Relaxed crystal structures

Sr8Ti7GeO24 (Pm-3m), relaxed in r2SCAN:
{"group": "Pm-3m", "cell": {"a": 7.788}, "sites": [["Sr", "8g", 0.249, 0.249, 0.249], ["Ge", "1a", 0, 0, 0], ["Ti", "3d", 0.5, 0, 0], ["Ti", "3c", 0, 0.5, 0.5], ["Ti", "1b", 0.5, 0.5, 0.5], ["O", "6e", 0.2454, 0, 0], ["O", "12h", 0.2495, 0.5, 0], ["O", "6f", 0.2497, 0.5, 0.5]]}

Sr8Ti7SiO24 (Pm-3m), relaxed in r2SCAN:
{"group": "Pm-3m", "cell": {"a": 7.754}, "sites": [["Sr", "8g", 0.2472, 0.2472, 0.2472], ["Si", "1a", 0, 0, 0], ["Ti", "3d", 0.5, 0, 0], ["Ti", "3c", 0, 0.5, 0.5], ["Ti", "1b", 0.5, 0.5, 0.5], ["O", "6e", 0.2375, 0, 0], ["O", "12h", 0.2488, 0.5, 0], ["O", "6f", 0.2492, 0.5, 0.5]]}

Sr8Ti7SiO24 (P4/m), relaxed in r2SCAN:
{"group": "P4/m", "cell": {"a": 7.749, "c": 7.761}, "sites": [["Sr", "8l", 0.2474, 0.2471, 0.2468], ["Si", "1a", 0, 0, 0], ["Ti", "1b", 0, 0, 0.5], ["Ti", "1c", 0.5, 0.5, 0], ["Ti", "1d", 0.5, 0.5, 0.5], ["Ti", "2e", 0, 0.5, 0], ["Ti", "2f", 0, 0.5, 0.5], ["O", "2g", 0, 0, 0.2376], ["O", "2h", 0.5, 0.5, 0.2493], ["O", "4i", 0, 0.5, 0.2488], ["O", "4j", 0.2375, 0.0036, 0], ["O", "4j", 0.2488, 0.4962, 0], ["O", "4k", 0.2488, 0.9851, 0.5], ["O", "4k", 0.2492, 0.5155, 0.5]]}

Sr8Ti7SiO24 (R-3), relaxed in r2SCAN:
{"group": "R-3", "cell": {"a": 10.966, "c": 13.423}, "sites": [["Sr", "6c", 0, 0, 0.2475], ["Sr", "18f", 0.6709, 0.8356, 0.0825], ["Si", "3a", 0, 0, 0], ["Ti", "3b", 0, 0, 0.5], ["Ti", "9d", 0.5, 0, 0.5], ["Ti", "9e", 0.5, 0, 0], ["O", "18f", 0.1584, 0.0813, 0.0792], ["O", "18f", 0.9969, 0.2426, 0.2519], ["O", "18f", 0.0016, 0.745, 0.2472], ["O", "18f", 0.8329, 0.9261, 0.4164]]}

Sr4Ti3GeO12 (P4/mmm), relaxed in r2SCAN:
{"group": "P4/mmm", "cell": {"a": 7.751, "c": 3.894}, "sites": [["Sr", "4k", 0.2476, 0.2476, 0.5], ["Ge", "1a", 0, 0, 0], ["Ti", "1c", 0.5, 0.5, 0], ["Ti", "2f", 0, 0.5, 0], ["O", "1b", 0, 0, 0.5], ["O", "1d", 0.5, 0.5, 0.5], ["O", "2e", 0, 0.5, 0.5], ["O", "4l", 0.2446, 0, 0], ["O", "4n", 0.2491, 0.5, 0]]}

Sr4Ti3GeO12 (P4/m), relaxed in r2SCAN:
{"group": "P4/m", "cell": {"a": 5.485, "c": 7.767}, "sites": [["Sr", "4i", 0, 0.5, 0.2477], ["Ge", "1a", 0, 0, 0], ["Ti", "1c", 0.5, 0.5, 0], ["Ti", "1b", 0, 0, 0.5], ["Ti", "1d", 0.5, 0.5, 0.5], ["O", "2g", 0, 0, 0.2451], ["O", "2h", 0.5, 0.5, 0.2491], ["O", "4j", 0.2502, 0.2417, 0], ["O", "4k", 0.2354, 0.2642, 0.5]]}

Sr4Ti3GeO12 (P4/m), relaxed in HSEsol:
{"group": "P4/m", "cell": {"a": 5.426, "c": 7.685}, "sites": [["Sr", "4i", 0, 0.5, 0.2476], ["Ge", "1a", 0, 0, 0], ["Ti", "1c", 0.5, 0.5, 0], ["Ti", "1b", 0, 0, 0.5], ["Ti", "1d", 0.5, 0.5, 0.5], ["O", "2g", 0, 0, 0.2455], ["O", "2h", 0.5, 0.5, 0.2491], ["O", "4j", 0.2512, 0.2415, 0], ["O", "4k", 0.2343, 0.2654, 0.5]]}

Sr12Ti10GeSiO36 (P2/m), relaxed in r2SCAN:
{"group": "P2/m", "cell": {"a": 5.477, "b": 7.768, "c": 16.435, "beta": 90}, "sites": [["Sr", "2j", 0.5, 0.2473, 0], ["Sr", "2k", 0, 0.2478, 0.5], ["Sr", "4o", -0.0006, 0.2465, 0.164], ["Sr", "4o", 0.5, 0.2474, 0.3332], ["Si", "1a", 0, 0, 0], ["Ge", "1g", 0.5, 0, 0.5], ["Ti", "2m", 0.4993, 0, 0.1623], ["Ti", "2m", -0.0001, 0, 0.3332], ["Ti", "1b", 0, 0.5, 0], ["Ti", "1h", 0.5, 0.5, 0.5], ["Ti", "2n", 0.5001, 0.5, 0.1664], ["Ti", "2n", -0.0001, 0.5, 0.3329], ["O", "2i", 0, 0.2375, 0], ["O", "2l", 0.5, 0.2456, 0.5], ["O", "4o", 0.4999, 0.2487, 0.164], ["O", "4o", 0.0001, 0.2493, 0.333], ["O", "2m", 0.2402, 0, 0.0771], ["O", "2m", 0.7658, 0, 0.0792], ["O", "2m", 0.2463, 0, 0.2469], ["O", "2m", 0.7452, 0, 0.2496], ["O", "2m", 0.2595, 0, 0.4165], ["O", "2m", 0.7496, 0, 0.4195], ["O", "2n", 0.2335, 0.5, 0.088], ["O", "2n", 0.7362, 0.5, 0.0777], ["O", "2n", 0.2673, 0.5, 0.2548], ["O", "2n", 0.7652, 0.5, 0.2441], ["O", "2n", 0.2344, 0.5, 0.4218], ["O", "2n", 0.7341, 0.5, 0.4112]]}

Sr4Ti3GeO12 (P4/mnc), relaxed in r2SCAN:
{"group": "P4/mnc", "cell": {"a": 5.487, "c": 15.518}, "sites": [["Sr", "8f", 0, 0.5, 0.1238], ["Ge", "2a", 0, 0, 0], ["Ti", "2b", 0, 0, 0.5], ["Ti", "4e", 0, 0, 0.2489], ["O", "4e", 0, 0, 0.1219], ["O", "4e", 0, 0, 0.3748], ["O", "8h", 0.2502, 0.2422, 0], ["O", "8g", 0.2634, 0.7634, 0.25]]}

Sr4Ti3GeO12 (R-3m), relaxed in r2SCAN:
{"group": "R-3m", "cell": {"a": 5.486, "c": 26.881}, "sites": [["Sr", "6c", 0, 0, 0.1247], ["Sr", "6c", 0, 0, 0.3748], ["Ge", "3a", 0, 0, 0], ["Ti", "3b", 0, 0, 0.5], ["Ti", "6c", 0, 0, 0.2513], ["O", "18h", 0.8365, 0.1635, 0.0406], ["O", "18h", 0.8328, 0.1672, 0.5421]]}
